Relaxed structures: Cu(001) on LiGaO2(010) (β-NaFeO2 structure)

The metal film is strained to fit the substrate, and the learned potential PET-MAD placed it. DFT then relaxed the substrate's upper half and the film's two nearest planes, with the rest of the film rigid.

The substrate's slab alone (16 Ga, 16 Li and 32 O atoms), relaxed in r2SCAN+rVV10:
64
Lattice="4.9863 5.373 0 -4.9863 5.373 0 0 0 29.7999" pbc="T T F"
O -4.338 4.988 5.5
O 0.648 4.988 5.5
Li -2.515 4.929 5.558
Li 2.472 4.929 5.558
O -1.803 3.11 5.654
O -1.803 8.482 5.654
Ga -0.056 3.453 5.855
Ga -0.056 8.826 5.855
Li 0.06 0.525 7.061
O 0.677 2.325 7.083
Li 0.06 5.898 7.061
Ga -2.461 7.609 7.131
Ga 2.525 7.609 7.131
O 0.677 7.698 7.083
O -1.905 5.863 7.204
O 3.082 5.863 7.204
O -1.908 3.174 8.642
O -1.908 8.547 8.642
Ga -2.466 4.931 8.702
Ga 2.52 4.931 8.702
Li 0.051 3.132 8.771
O -4.317 5.002 8.779
O 0.669 5.002 8.779
Li 0.051 8.505 8.771
O -1.821 5.753 10.229
O 3.165 5.753 10.229
Ga 0.029 0.447 10.305
Ga 0.029 5.82 10.305
Li -2.443 7.621 10.294
Li 2.543 7.621 10.294
O 0.58 2.203 10.372
O 0.58 7.576 10.372
O -4.407 4.89 11.807
O 0.58 4.89 11.807
Ga 0.029 3.134 11.875
Li -2.443 4.934 11.885
Li 2.543 4.934 11.885
Ga 0.029 8.507 11.875
O -1.821 3.066 11.95
O -1.821 8.439 11.95
Li 0.052 0.445 13.408
O 0.669 2.315 13.4
Li 0.051 5.818 13.408
O 0.669 7.688 13.4
O -1.908 5.86 13.537
O 3.078 5.86 13.537
Ga -2.466 7.617 13.478
Ga 2.52 7.617 13.478
O -1.905 3.176 14.975
Ga -2.461 4.923 15.047
Ga 2.526 4.923 15.047
O -1.905 8.549 14.975
Li 0.06 3.211 15.118
O -4.31 5.012 15.095
O 0.677 5.012 15.095
Li 0.06 8.584 15.118
Ga -0.056 0.766 16.323
Ga -0.056 6.139 16.323
O -1.803 5.795 16.523
O 3.183 5.795 16.523
Li -2.515 7.615 16.62
Li 2.471 7.615 16.62
O 0.647 2.301 16.679
O 0.647 7.674 16.679

The strained film alone (36 Cu atoms), relaxed in r2SCAN+rVV10:
36
Lattice="4.9863 5.373 0 -4.9863 5.373 0 0 0 29.7999" pbc="T T F"
Cu 0.168 1.287 18.655
Cu -1.494 3.078 18.655
Cu 1.83 3.078 18.655
Cu -3.156 4.869 18.655
Cu 0.168 4.869 18.655
Cu 3.492 4.869 18.655
Cu -1.494 6.66 18.655
Cu 1.83 6.66 18.655
Cu 0.168 8.451 18.655
Cu 0.169 3.08 20.474
Cu -1.493 4.871 20.474
Cu 1.831 4.871 20.474
Cu -3.156 6.662 20.474
Cu 0.169 6.662 20.474
Cu 3.493 6.662 20.474
Cu -1.493 8.453 20.474
Cu 1.831 8.453 20.474
Cu 0.169 10.244 20.474
Cu 0.169 1.29 22.35
Cu -1.493 3.081 22.35
Cu 1.831 3.081 22.35
Cu -3.156 4.872 22.35
Cu 0.169 4.872 22.35
Cu 3.493 4.872 22.35
Cu -1.493 6.663 22.35
Cu 1.831 6.663 22.35
Cu 0.169 8.454 22.35
Cu 0.169 3.081 24.131
Cu -1.493 4.872 24.131
Cu 1.831 4.872 24.131
Cu -3.156 6.663 24.131
Cu 0.169 6.663 24.131
Cu 3.493 6.663 24.131
Cu -1.493 8.454 24.131
Cu 1.831 8.454 24.131
Cu 0.169 10.245 24.131
